Relaxed structures from a DFT study of Cu on Se's site in free-standing monolayer 2H-MoSe2

They can include metastable forms and reference structures, such as a clean host or a free molecule. Learned potentials proposed many of the starting structures, and made any amorphous part.

A slab (CuMo36Se71, charge -1), relaxed in r2SCAN+rVV10:
108
Lattice="19.822 0 0 -9.911 17.1663 0 0 0 19" pbc="T T F"
Se 0.019 1.921 7.785
Se 3.366 1.903 7.789
Se 16.477 1.893 7.794
Se -1.643 4.735 7.847
Se 1.679 4.816 7.794
Se -8.285 16.239 7.85
Se 4.922 16.192 7.85
Se 8.233 16.19 7.8
Se 6.632 1.908 7.865
Se 9.916 1.907 7.884
Se 13.204 1.904 7.873
Se 4.98 4.782 7.857
Se 8.277 4.774 7.886
Se 11.573 4.771 7.894
Se 14.875 4.763 7.887
Se -3.301 7.612 7.892
Se -0.001 7.63 7.866
Se 3.317 7.646 7.867
Se 6.622 7.642 7.888
Se 9.924 7.638 7.903
Se 13.222 7.629 7.907
Se -4.96 10.488 7.907
Se -1.66 10.484 7.891
Se 1.647 10.49 7.88
Se 4.959 10.494 7.886
Se 8.267 10.5 7.896
Se 11.566 10.499 7.908
Se -3.311 13.345 7.89
Se -0.011 13.343 7.883
Se 3.289 13.34 7.874
Se 6.603 13.346 7.876
Se -6.621 13.363 7.893
Se 9.911 13.365 7.889
Se -4.951 16.207 7.863
Se -1.653 16.205 7.878
Se 1.636 16.203 7.873
Mo 19.702 0.049 9.445
Mo 18.137 2.734 9.438
Mo 1.723 2.891 9.384
Mo 3.31 0.039 9.491
Mo 6.607 0.001 9.525
Mo 14.877 2.835 9.52
Mo 4.967 2.861 9.498
Mo 8.266 2.861 9.538
Mo 11.568 2.857 9.543
Mo -3.28 5.69 9.531
Mo 0.034 5.701 9.493
Mo 3.311 5.728 9.5
Mo 6.619 5.728 9.533
Mo -1.646 8.57 9.541
Mo 1.654 8.578 9.527
Mo 4.959 8.587 9.54
Mo -0.004 11.437 9.542
Mo 3.298 11.441 9.538
Mo 6.607 11.451 9.545
Mo -8.274 14.344 9.533
Mo -4.961 14.315 9.54
Mo -1.657 14.303 9.541
Mo 1.643 14.299 9.534
Mo 4.943 14.298 9.524
Mo 8.245 14.331 9.524
Mo -0.004 17.161 9.536
Mo 3.291 17.158 9.522
Mo 6.593 17.16 9.479
Mo 9.922 5.723 9.552
Mo 13.227 5.712 9.553
Mo -4.944 8.573 9.56
Mo 8.266 8.592 9.554
Mo 11.571 8.589 9.563
Mo -3.304 11.442 9.553
Mo -6.61 11.46 9.56
Mo 9.909 11.462 9.555
Se 3.255 1.932 11.139
Cu 0.084 1.971 11.11
Se -1.586 4.637 11.122
Se 1.65 4.702 11.137
Se -8.333 16.338 11.124
Se 6.594 1.909 11.18
Se 9.912 1.901 11.196
Se 13.229 1.893 11.186
Se 16.56 1.854 11.172
Se 14.896 4.738 11.19
Se 4.95 4.763 11.163
Se 8.26 4.766 11.198
Se 11.574 4.759 11.207
Se -3.278 7.592 11.201
Se 0.01 7.591 11.174
Se 3.299 7.613 11.182
Se 6.607 7.629 11.199
Se 9.915 7.632 11.212
Se 13.227 7.62 11.214
Se -4.954 10.491 11.212
Se -1.649 10.477 11.202
Se 1.65 10.477 11.193
Se 4.952 10.493 11.197
Se 8.257 10.505 11.209
Se 11.562 10.506 11.215
Se -0.005 13.347 11.195
Se -6.625 13.393 11.201
Se -3.312 13.359 11.201
Se 3.298 13.35 11.19
Se 6.604 13.373 11.187
Se 9.902 13.394 11.193
Se -4.979 16.238 11.173
Se -1.662 16.215 11.192
Se 1.649 16.207 11.189
Se 4.956 16.213 11.161
Se 8.236 16.282 11.173

A slab (CuMo36Se71, charge -1, net moment 2 μB), relaxed in HSE06:
108
Lattice="19.6876 0 0 -9.8438 17.05 0 0 0 19" pbc="T T F"
Se 0.001 1.894 7.799
Se 3.312 1.886 7.815
Se 16.378 1.885 7.815
Se -1.648 4.765 7.815
Se 1.648 4.767 7.815
Se -8.18 16.081 7.816
Se 8.181 16.08 7.815
Se 6.572 1.893 7.884
Se 9.844 1.894 7.899
Se 13.116 1.893 7.883
Se 4.925 4.738 7.883
Se 8.205 4.736 7.9
Se 11.483 4.736 7.9
Se 14.763 4.738 7.882
Se -3.284 7.587 7.883
Se 0 7.594 7.874
Se 3.285 7.587 7.883
Se 6.564 7.579 7.9
Se 9.844 7.578 7.906
Se 13.124 7.579 7.9
Se -4.921 10.419 7.9
Se -1.641 10.426 7.891
Se 1.641 10.426 7.891
Se 4.922 10.42 7.899
Se 8.203 10.418 7.9
Se 11.485 10.418 7.9
Se -6.556 13.253 7.884
Se -3.276 13.257 7.891
Se 0 13.261 7.896
Se 3.276 13.257 7.891
Se 6.557 13.253 7.883
Se 9.844 13.257 7.883
Se -4.908 16.094 7.875
Se -1.635 16.099 7.891
Se 1.635 16.1 7.891
Se 4.908 16.094 7.874
Mo 1.658 2.853 9.414
Mo 18.031 2.851 9.415
Mo 9.844 17.029 9.415
Mo 3.275 0.005 9.493
Mo 6.565 -0.001 9.533
Mo 13.123 -0.002 9.532
Mo 16.414 0.003 9.492
Mo 4.913 2.831 9.515
Mo 8.2 2.839 9.546
Mo 11.488 2.839 9.546
Mo 14.776 2.831 9.514
Mo -3.267 5.681 9.515
Mo 0 5.676 9.492
Mo 3.267 5.681 9.514
Mo 6.56 5.681 9.543
Mo 13.129 5.681 9.543
Mo -4.918 8.523 9.546
Mo -1.641 8.528 9.532
Mo 1.641 8.528 9.532
Mo 4.919 8.523 9.546
Mo -6.562 11.37 9.546
Mo -3.278 11.368 9.545
Mo 0 11.366 9.544
Mo 3.279 11.368 9.545
Mo 6.563 11.37 9.546
Mo 9.844 11.37 9.543
Mo -8.198 14.221 9.515
Mo -4.919 14.206 9.533
Mo -1.64 14.208 9.544
Mo 1.641 14.208 9.544
Mo 4.92 14.206 9.532
Mo 8.198 14.221 9.515
Mo 0 17.047 9.545
Mo 9.844 5.681 9.553
Mo 8.201 8.526 9.553
Mo 11.487 8.526 9.553
Se 3.213 1.894 11.138
Se 16.474 1.892 11.137
Se -1.605 4.678 11.138
Se 1.605 4.679 11.137
Se -8.236 16.162 11.138
Se 8.236 16.161 11.138
Cu 0.006 1.893 11.193
Se 6.54 1.892 11.182
Se 9.844 1.892 11.194
Se 13.148 1.892 11.181
Se 4.899 4.723 11.169
Se 8.196 4.732 11.197
Se 11.493 4.732 11.197
Se 14.789 4.722 11.169
Se -3.268 7.559 11.182
Se 0 7.555 11.164
Se 3.269 7.56 11.182
Se 6.555 7.573 11.197
Se 9.844 7.578 11.201
Se 13.133 7.573 11.197
Se -4.92 10.42 11.194
Se -1.639 10.413 11.192
Se 1.64 10.414 11.191
Se 4.921 10.42 11.194
Se 8.204 10.428 11.197
Se 11.484 10.428 11.197
Se -6.571 13.281 11.182
Se -3.285 13.265 11.192
Se 0.001 13.261 11.193
Se 3.286 13.265 11.191
Se 6.572 13.281 11.182
Se 9.844 13.287 11.169
Se -4.941 16.114 11.165
Se -1.646 16.104 11.191
Se 1.647 16.104 11.191
Se 4.942 16.114 11.164

A slab (CuMo36Se71, charge -1), relaxed in HSE06:
108
Lattice="19.6876 0 0 -9.8438 17.05 0 0 0 19" pbc="T T F"
Se 0.017 1.907 7.789
Se 3.34 1.89 7.803
Se 16.372 1.885 7.809
Se 1.665 4.784 7.806
Se 8.181 16.082 7.813
Se 6.585 1.896 7.875
Se 9.85 1.895 7.894
Se 13.117 1.894 7.884
Se -1.633 4.699 7.862
Se 4.946 4.75 7.867
Se 8.221 4.742 7.896
Se 11.495 4.739 7.905
Se 14.775 4.732 7.898
Se -3.279 7.561 7.902
Se -0.002 7.577 7.876
Se 3.294 7.595 7.876
Se 6.576 7.591 7.897
Se 9.856 7.586 7.913
Se 13.132 7.577 7.917
Se -4.927 10.417 7.916
Se -1.649 10.413 7.901
Se 1.635 10.419 7.889
Se 4.926 10.424 7.895
Se 8.211 10.428 7.906
Se 11.487 10.428 7.917
Se 3.267 13.25 7.883
Se -6.576 13.273 7.903
Se -3.29 13.255 7.901
Se -0.012 13.253 7.893
Se 6.56 13.257 7.886
Se 9.844 13.274 7.899
Se -8.233 16.131 7.863
Se -4.92 16.099 7.874
Se -1.642 16.097 7.888
Se 1.624 16.095 7.882
Se 4.888 16.083 7.858
Mo 19.564 0.057 9.449
Mo 18.025 2.708 9.444
Mo 1.701 2.868 9.388
Mo 3.284 0.038 9.495
Mo 6.561 0.002 9.528
Mo 4.933 2.844 9.502
Mo 8.21 2.842 9.54
Mo 11.49 2.838 9.546
Mo 14.779 2.818 9.526
Mo -3.261 5.652 9.535
Mo 0.032 5.662 9.497
Mo 3.289 5.689 9.503
Mo 6.574 5.69 9.535
Mo -1.636 8.512 9.543
Mo 1.642 8.52 9.53
Mo 4.925 8.53 9.541
Mo -0.004 11.36 9.544
Mo 3.276 11.364 9.54
Mo 6.563 11.374 9.547
Mo -8.219 14.244 9.536
Mo -4.929 14.219 9.543
Mo -1.647 14.207 9.543
Mo 1.632 14.203 9.536
Mo 4.909 14.202 9.525
Mo 8.191 14.235 9.528
Mo -0.004 17.046 9.539
Mo 3.269 17.042 9.524
Mo 6.548 17.043 9.48
Mo 9.854 5.685 9.555
Mo 13.137 5.674 9.557
Mo -4.911 8.515 9.562
Mo 8.21 8.534 9.556
Mo 11.492 8.53 9.566
Mo -6.566 11.382 9.563
Mo -3.283 11.365 9.556
Mo 9.842 11.383 9.558
Se 3.232 1.921 11.135
Se -1.577 4.608 11.118
Se 1.64 4.672 11.133
Se -8.278 16.225 11.119
Se 16.45 1.838 11.169
Se 6.548 1.898 11.175
Se 9.844 1.889 11.191
Se 13.141 1.881 11.181
Cu 0.083 1.951 11.21
Se 4.917 4.732 11.159
Se 8.203 4.734 11.193
Se 11.494 4.727 11.203
Se 14.794 4.708 11.188
Se -3.257 7.542 11.197
Se 0.01 7.54 11.169
Se 3.277 7.561 11.177
Se 6.561 7.578 11.194
Se 9.847 7.58 11.207
Se 13.137 7.569 11.21
Se -4.921 10.42 11.207
Se -1.638 10.406 11.197
Se 1.639 10.407 11.188
Se 4.918 10.422 11.192
Se 8.201 10.433 11.204
Se 11.483 10.435 11.211
Se -6.581 13.301 11.197
Se -3.29 13.269 11.196
Se -0.005 13.258 11.19
Se 3.276 13.26 11.184
Se 6.559 13.283 11.182
Se 9.835 13.302 11.19
Se -4.947 16.129 11.168
Se -1.652 16.106 11.187
Se 1.638 16.098 11.184
Se 4.922 16.104 11.156
Se 8.177 16.174 11.169

A slab (CuMo36Se71, charge -1), relaxed in HSE06:
108
Lattice="19.6876 0 0 -9.8438 17.05 0 0 0 19" pbc="T T F"
Se 0.001 1.895 7.801
Se 3.315 1.88 7.805
Se 16.386 1.891 7.824
Se -1.654 4.761 7.822
Se 1.643 4.769 7.806
Se -8.186 16.078 7.82
Se 8.19 16.088 7.822
Se 6.574 1.892 7.879
Se 9.846 1.894 7.896
Se 13.12 1.895 7.882
Se 4.923 4.736 7.877
Se 8.206 4.736 7.895
Se 11.484 4.737 7.899
Se 14.763 4.74 7.884
Se -3.286 7.584 7.887
Se -0.004 7.592 7.873
Se 3.284 7.588 7.878
Se 6.564 7.579 7.895
Se 9.845 7.578 7.905
Se 13.125 7.58 7.901
Se -4.922 10.419 7.901
Se -1.642 10.425 7.89
Se 1.64 10.425 7.888
Se 4.923 10.421 7.895
Se 8.204 10.419 7.898
Se 11.486 10.418 7.901
Se -6.558 13.253 7.887
Se -3.277 13.256 7.891
Se 0 13.261 7.892
Se 3.277 13.258 7.887
Se 6.561 13.257 7.881
Se 9.846 13.258 7.885
Se -4.91 16.092 7.875
Se -1.635 16.099 7.888
Se 1.636 16.1 7.887
Se 4.91 16.096 7.868
Mo -1.643 2.856 9.427
Mo 1.667 2.851 9.401
Mo -9.828 17.04 9.425
Mo 3.267 -0.001 9.492
Mo 6.565 -0.001 9.53
Mo 13.125 -0.002 9.529
Mo 16.41 0.004 9.491
Mo 4.912 2.828 9.509
Mo 8.2 2.839 9.541
Mo 11.489 2.839 9.543
Mo 14.776 2.835 9.516
Mo -3.269 5.679 9.521
Mo -0.011 5.671 9.491
Mo 3.265 5.681 9.508
Mo 6.558 5.68 9.538
Mo 9.843 5.681 9.55
Mo 13.128 5.682 9.544
Mo -4.919 8.523 9.548
Mo -1.641 8.528 9.533
Mo 1.641 8.526 9.529
Mo 4.918 8.523 9.54
Mo 8.201 8.525 9.55
Mo -6.562 11.37 9.548
Mo -3.278 11.368 9.546
Mo 0 11.366 9.541
Mo 3.279 11.368 9.541
Mo 6.563 11.371 9.543
Mo 9.844 11.37 9.544
Mo -8.199 14.222 9.521
Mo -4.919 14.206 9.533
Mo -1.64 14.208 9.541
Mo 1.641 14.208 9.539
Mo 4.921 14.209 9.529
Mo 8.203 14.221 9.515
Mo 0 17.047 9.541
Mo 11.486 8.526 9.553
Se 3.211 1.893 11.132
Se 16.478 1.892 11.137
Se -1.604 4.682 11.149
Se 1.604 4.673 11.127
Se -8.231 16.163 11.149
Se 8.239 16.168 11.134
Cu -0.016 1.888 11.198
Se 6.541 1.893 11.178
Se 9.844 1.892 11.19
Se 13.148 1.891 11.18
Se 4.897 4.722 11.162
Se 8.194 4.732 11.192
Se 11.49 4.731 11.195
Se 14.786 4.723 11.174
Se -3.268 7.561 11.185
Se 0.001 7.554 11.162
Se 3.269 7.559 11.177
Se 6.554 7.572 11.192
Se 9.842 7.577 11.199
Se 13.131 7.573 11.199
Se -4.919 10.42 11.196
Se -1.637 10.414 11.191
Se 1.64 10.413 11.187
Se 4.92 10.42 11.19
Se 8.202 10.427 11.195
Se 11.483 10.427 11.199
Se -6.569 13.28 11.185
Se -3.284 13.265 11.192
Se 0.002 13.261 11.19
Se 3.287 13.265 11.187
Se 6.572 13.282 11.18
Se 9.842 13.286 11.173
Se -4.942 16.115 11.162
Se -1.646 16.105 11.188
Se 1.647 16.104 11.187
Se 4.941 16.113 11.163

A slab (CuMo36Se71, charge -2, net moment 1 μB), relaxed in r2SCAN+rVV10:
108
Lattice="19.822 0 0 -9.911 17.1663 0 0 0 19" pbc="T T F"
Se 0.001 1.918 7.81
Se 3.37 1.888 7.792
Se 16.451 1.886 7.791
Se -1.656 4.789 7.819
Se 1.659 4.792 7.817
Se -8.23 16.209 7.814
Se 8.228 16.207 7.813
Se 6.632 1.901 7.87
Se 9.912 1.903 7.887
Se 13.191 1.9 7.87
Se 4.965 4.771 7.872
Se 8.265 4.77 7.891
Se 11.56 4.77 7.892
Se 14.859 4.771 7.873
Se -3.307 7.634 7.879
Se 0.001 7.636 7.868
Se 3.309 7.636 7.878
Se 6.611 7.637 7.896
Se 9.912 7.637 7.903
Se 13.213 7.636 7.897
Se -4.956 10.492 7.896
Se -1.651 10.49 7.887
Se 1.652 10.49 7.886
Se 4.957 10.492 7.896
Se 8.261 10.501 7.9
Se 11.563 10.501 7.9
Se -3.295 13.341 7.884
Se 0 13.342 7.886
Se 3.295 13.341 7.883
Se -6.602 13.354 7.881
Se 6.602 13.353 7.88
Se 9.912 13.368 7.884
Se -4.925 16.196 7.857
Se -1.64 16.2 7.879
Se 1.64 16.2 7.878
Se 4.924 16.195 7.855
Mo 1.735 2.845 9.407
Mo 18.087 2.838 9.408
Mo 9.907 17.161 9.426
Mo 3.335 0.012 9.488
Mo 16.487 0.01 9.487
Mo 4.967 2.842 9.508
Mo 14.857 2.84 9.508
Mo 8.263 2.857 9.542
Mo 11.56 2.856 9.542
Mo -3.292 5.716 9.513
Mo 0.003 5.713 9.498
Mo 3.295 5.718 9.512
Mo 6.609 5.721 9.54
Mo 13.215 5.72 9.541
Mo -4.95 8.582 9.549
Mo -1.648 8.581 9.535
Mo 1.65 8.581 9.534
Mo 4.953 8.583 9.548
Mo -3.298 11.443 9.548
Mo 0 11.439 9.545
Mo 3.299 11.443 9.547
Mo 6.606 11.455 9.55
Mo 9.912 11.464 9.549
Mo -8.25 14.336 9.52
Mo -4.943 14.305 9.532
Mo -1.647 14.298 9.542
Mo 1.648 14.298 9.542
Mo 4.943 14.304 9.531
Mo 8.25 14.335 9.52
Mo -3.289 17.157 9.527
Mo 0 17.158 9.541
Mo 3.289 17.156 9.526
Mo 9.912 5.723 9.552
Mo 8.259 8.592 9.556
Mo 11.565 8.592 9.556
Mo -6.605 11.455 9.55
Cu -0.001 1.971 11.025
Se -1.622 4.679 11.131
Se 1.626 4.683 11.133
Se -8.281 16.304 11.143
Se 8.277 16.302 11.144
Se 3.262 1.897 11.153
Se 6.598 1.898 11.185
Se 9.912 1.9 11.199
Se 13.225 1.897 11.185
Se 16.559 1.894 11.154
Se 4.938 4.749 11.168
Se 14.887 4.748 11.169
Se 8.254 4.764 11.201
Se 11.57 4.763 11.201
Se -3.288 7.606 11.191
Se 0.001 7.599 11.175
Se 3.29 7.607 11.19
Se 6.602 7.625 11.203
Se 9.912 7.633 11.209
Se 13.222 7.625 11.204
Se -4.952 10.492 11.204
Se -1.649 10.478 11.2
Se 1.65 10.478 11.2
Se 4.954 10.493 11.204
Se 8.261 10.509 11.207
Se 11.563 10.509 11.207
Se 0 13.345 11.201
Se -6.612 13.383 11.191
Se -3.303 13.352 11.199
Se 3.303 13.352 11.199
Se 6.612 13.382 11.19
Se 9.911 13.402 11.18
Se -4.958 16.221 11.171
Se -1.652 16.208 11.196
Se 1.653 16.208 11.195
Se 4.958 16.22 11.17

A slab (CuMo36Se71, charge +1), relaxed in rev-vdW-DF2:
108
Lattice="19.8217 0 0 -9.9108 17.1661 0 0 0 19" pbc="T T F"
Se 0 1.907 7.74
Se 3.306 1.925 7.788
Se 16.516 1.925 7.79
Se -1.669 4.76 7.79
Se 1.668 4.762 7.788
Se -0.001 7.625 7.844
Se -8.274 16.201 7.789
Se -4.959 16.214 7.843
Se 4.959 16.214 7.844
Se 8.273 16.201 7.789
Se 6.608 1.915 7.851
Se 9.911 1.912 7.863
Se 13.214 1.915 7.852
Se 4.959 4.771 7.851
Se 8.261 4.771 7.864
Se 11.561 4.771 7.864
Se 14.862 4.77 7.852
Se -3.311 7.626 7.852
Se 3.311 7.626 7.851
Se 6.611 7.63 7.864
Se 9.911 7.629 7.869
Se 13.211 7.629 7.864
Se -4.96 10.487 7.864
Se -1.655 10.488 7.855
Se 1.654 10.488 7.855
Se 4.96 10.488 7.863
Se 8.26 10.487 7.864
Se 11.561 10.487 7.864
Se -6.614 13.347 7.852
Se -3.308 13.35 7.855
Se 3.307 13.35 7.855
Se 6.613 13.347 7.852
Se 9.91 13.347 7.852
Se 0 13.351 7.858
Se -1.653 16.216 7.855
Se 1.652 16.216 7.855
Mo -0.001 0.035 9.426
Mo -1.62 2.843 9.427
Mo 1.622 2.844 9.425
Mo 3.259 0.026 9.476
Mo 6.597 0.009 9.521
Mo 9.91 0.002 9.531
Mo 13.224 0.008 9.521
Mo 16.562 0.025 9.477
Mo 4.934 2.857 9.513
Mo 8.253 2.864 9.535
Mo 11.569 2.863 9.535
Mo 14.888 2.857 9.515
Mo -3.29 5.705 9.515
Mo 0 5.67 9.477
Mo 3.289 5.705 9.513
Mo 6.605 5.721 9.534
Mo 9.911 5.722 9.541
Mo 13.216 5.72 9.535
Mo -1.655 8.57 9.521
Mo 1.654 8.57 9.521
Mo 4.954 8.576 9.535
Mo 8.259 8.583 9.541
Mo 11.562 8.583 9.541
Mo 14.867 8.576 9.535
Mo -3.306 11.443 9.531
Mo 0 11.438 9.528
Mo 3.305 11.443 9.531
Mo 6.612 11.448 9.535
Mo 9.91 11.446 9.535
Mo 13.209 11.448 9.535
Mo -8.267 14.326 9.514
Mo -4.968 14.309 9.521
Mo -1.657 14.308 9.528
Mo 1.656 14.308 9.528
Mo 4.967 14.309 9.521
Mo 8.266 14.326 9.514
Se 3.225 1.907 11.154
Se 6.584 1.909 11.197
Se 9.91 1.908 11.206
Se 13.237 1.909 11.197
Se 16.597 1.907 11.155
Se -1.612 4.7 11.155
Se 1.613 4.7 11.154
Se 4.942 4.76 11.193
Se 8.254 4.766 11.212
Se 11.567 4.766 11.212
Se 14.88 4.76 11.194
Se -3.294 7.609 11.197
Se 0 7.585 11.171
Se 3.293 7.609 11.197
Se 6.603 7.626 11.212
Se 9.91 7.629 11.215
Se 13.218 7.626 11.212
Se -4.956 10.49 11.206
Se -1.651 10.479 11.199
Se 1.65 10.479 11.198
Se 4.955 10.49 11.205
Se 8.259 10.495 11.212
Se 11.561 10.495 11.212
Se -6.62 13.37 11.197
Se -3.313 13.358 11.198
Se -0.001 13.351 11.198
Se 3.312 13.358 11.199
Se 6.619 13.37 11.197
Se 9.91 13.367 11.194
Se -4.995 16.235 11.17
Se -1.663 16.217 11.198
Se 1.662 16.217 11.199
Se 4.994 16.234 11.171
Se -8.299 16.281 11.155
Se 8.298 16.28 11.155
Cu 0.007 1.907 11.26

A slab (CuMo36Se71, net moment 1 μB), relaxed in rev-vdW-DF2:
108
Lattice="19.8217 0 0 -9.9108 17.1661 0 0 0 19" pbc="T T F"
Se -0.002 1.924 7.776
Se 3.337 1.908 7.782
Se 16.482 1.907 7.78
Se -1.665 4.776 7.802
Se 1.663 4.768 7.808
Se -8.274 16.216 7.818
Se -4.949 16.206 7.849
Se 4.952 16.207 7.85
Se 8.278 16.219 7.822
Se 6.62 1.908 7.851
Se 9.91 1.908 7.863
Se 13.2 1.908 7.85
Se 4.961 4.772 7.857
Se 8.261 4.773 7.867
Se 11.558 4.773 7.866
Se 14.858 4.773 7.854
Se -3.31 7.63 7.862
Se 0 7.621 7.859
Se 3.309 7.627 7.864
Se 6.61 7.635 7.875
Se 9.91 7.637 7.878
Se 13.21 7.636 7.873
Se -4.961 10.492 7.876
Se -1.654 10.485 7.868
Se 1.655 10.485 7.869
Se 4.961 10.491 7.878
Se 8.262 10.497 7.88
Se 11.559 10.498 7.879
Se -3.304 13.345 7.864
Se 0.001 13.344 7.866
Se 3.306 13.345 7.866
Se -6.616 13.355 7.868
Se 6.617 13.356 7.869
Se 9.911 13.361 7.873
Se -1.648 16.207 7.858
Se 1.649 16.207 7.858
Mo 1.687 2.818 9.428
Mo 18.13 2.831 9.422
Mo 3.287 0.022 9.491
Mo 6.608 0.002 9.524
Mo 13.214 0.003 9.524
Mo 16.535 0.025 9.491
Mo 0.009 0.062 9.466
Mo 4.95 2.849 9.512
Mo 8.258 2.861 9.535
Mo 11.563 2.861 9.535
Mo 14.87 2.851 9.51
Mo -3.296 5.709 9.517
Mo -0.002 5.681 9.499
Mo 3.294 5.706 9.52
Mo 6.608 5.72 9.539
Mo 9.91 5.723 9.544
Mo 13.212 5.722 9.537
Mo -4.955 8.58 9.544
Mo -1.653 8.571 9.534
Mo 1.653 8.571 9.535
Mo 4.954 8.578 9.547
Mo -3.303 11.442 9.542
Mo 0 11.436 9.54
Mo 3.304 11.442 9.544
Mo -6.612 11.454 9.548
Mo 6.612 11.454 9.55
Mo -8.263 14.335 9.534
Mo -4.958 14.308 9.531
Mo -1.653 14.303 9.535
Mo 1.654 14.304 9.535
Mo 4.96 14.309 9.533
Mo 8.266 14.336 9.535
Mo 0 17.164 9.533
Mo 8.258 8.588 9.551
Mo 11.562 8.589 9.55
Mo 9.911 11.457 9.551
Se 3.262 1.898 11.176
Se 6.595 1.905 11.198
Se 9.911 1.905 11.206
Se 13.227 1.907 11.197
Se 16.56 1.904 11.173
Cu -0.008 1.983 11.208
Se -1.628 4.685 11.159
Se 1.623 4.68 11.158
Se 4.945 4.753 11.194
Se 8.256 4.764 11.213
Se 11.565 4.765 11.212
Se 14.876 4.755 11.191
Se -3.295 7.606 11.205
Se -0.001 7.587 11.188
Se 3.294 7.604 11.208
Se 6.604 7.624 11.218
Se 9.911 7.63 11.221
Se 13.217 7.625 11.217
Se -4.955 10.491 11.216
Se -1.651 10.478 11.211
Se 1.65 10.478 11.211
Se 4.955 10.491 11.217
Se 8.26 10.5 11.224
Se 11.563 10.5 11.223
Se 0 13.349 11.207
Se -6.614 13.376 11.21
Se -3.307 13.356 11.208
Se 3.308 13.356 11.21
Se 6.616 13.378 11.211
Se 9.912 13.38 11.212
Se -4.976 16.229 11.181
Se -1.657 16.214 11.203
Se 1.658 16.215 11.203
Se 4.978 16.231 11.182
Se -8.282 16.295 11.176
Se 8.29 16.299 11.172

A slab (CuMo36Se71, charge -1, net moment 2 μB), relaxed in rev-vdW-DF2:
108
Lattice="19.8217 0 0 -9.9108 17.1661 0 0 0 19" pbc="T T F"
Se 0 1.907 7.788
Se 3.328 1.902 7.79
Se 16.495 1.902 7.791
Se -1.659 4.792 7.791
Se 1.659 4.791 7.791
Se 0 7.64 7.843
Se -8.243 16.195 7.792
Se -4.946 16.207 7.843
Se 4.946 16.207 7.843
Se 8.243 16.194 7.791
Se 6.614 1.907 7.851
Se 9.911 1.907 7.865
Se 13.208 1.907 7.851
Se 4.956 4.769 7.852
Se 8.26 4.768 7.866
Se 11.562 4.768 7.866
Se 14.866 4.769 7.852
Se -3.306 7.636 7.852
Se 3.306 7.636 7.851
Se 6.608 7.63 7.866
Se 9.911 7.63 7.872
Se 13.215 7.63 7.867
Se -4.955 10.49 7.866
Se -1.652 10.495 7.857
Se 1.652 10.495 7.856
Se 4.956 10.49 7.865
Se 8.259 10.49 7.866
Se 11.563 10.49 7.867
Se -6.603 13.346 7.852
Se -3.3 13.348 7.857
Se 3.3 13.349 7.856
Se 6.603 13.346 7.851
Se 0 13.351 7.86
Se 9.911 13.35 7.853
Se -1.647 16.21 7.856
Se 1.647 16.21 7.856
Mo 1.672 2.871 9.424
Mo 18.151 2.872 9.424
Mo 9.909 17.144 9.424
Mo 3.293 0.008 9.488
Mo 6.609 -0.001 9.522
Mo 13.213 -0.002 9.522
Mo 16.53 0.006 9.487
Mo 4.946 2.85 9.508
Mo 14.877 2.849 9.508
Mo 8.256 2.858 9.534
Mo 11.567 2.858 9.534
Mo -3.288 5.719 9.509
Mo -0.001 5.709 9.487
Mo 3.288 5.719 9.508
Mo 6.604 5.719 9.532
Mo 9.911 5.72 9.54
Mo 13.219 5.72 9.532
Mo -4.951 8.581 9.535
Mo -1.652 8.585 9.522
Mo 1.652 8.585 9.522
Mo 4.951 8.581 9.535
Mo 8.257 8.584 9.541
Mo 11.565 8.584 9.541
Mo -6.607 11.449 9.535
Mo -3.301 11.445 9.533
Mo 0 11.444 9.531
Mo 3.301 11.446 9.533
Mo 6.607 11.448 9.535
Mo 9.911 11.449 9.533
Mo -8.254 14.321 9.509
Mo -4.953 14.304 9.522
Mo -1.652 14.305 9.53
Mo 1.652 14.305 9.53
Mo 4.954 14.304 9.522
Mo 8.254 14.319 9.509
Mo 0 17.163 9.532
Cu 0.001 1.909 11.129
Se 3.239 1.905 11.16
Se 6.587 1.904 11.195
Se 9.911 1.905 11.204
Se 13.235 1.904 11.195
Se 16.585 1.904 11.159
Se -1.616 4.712 11.16
Se 1.616 4.711 11.159
Se 4.933 4.756 11.183
Se 8.252 4.764 11.208
Se 11.57 4.764 11.208
Se 14.889 4.755 11.184
Se -3.29 7.613 11.196
Se 0 7.606 11.177
Se 3.29 7.613 11.195
Se 6.6 7.625 11.208
Se 9.911 7.629 11.212
Se 13.222 7.625 11.208
Se -4.953 10.492 11.205
Se -1.65 10.485 11.202
Se 1.65 10.485 11.202
Se 4.953 10.492 11.205
Se 8.259 10.499 11.208
Se 11.563 10.499 11.208
Se -6.614 13.371 11.196
Se -3.307 13.356 11.202
Se 0 13.351 11.202
Se 3.307 13.356 11.202
Se 6.614 13.371 11.195
Se 9.911 13.377 11.184
Se -4.975 16.224 11.177
Se -1.657 16.213 11.201
Se 1.657 16.213 11.201
Se 4.975 16.224 11.176
Se -8.29 16.273 11.159
Se 8.289 16.27 11.16
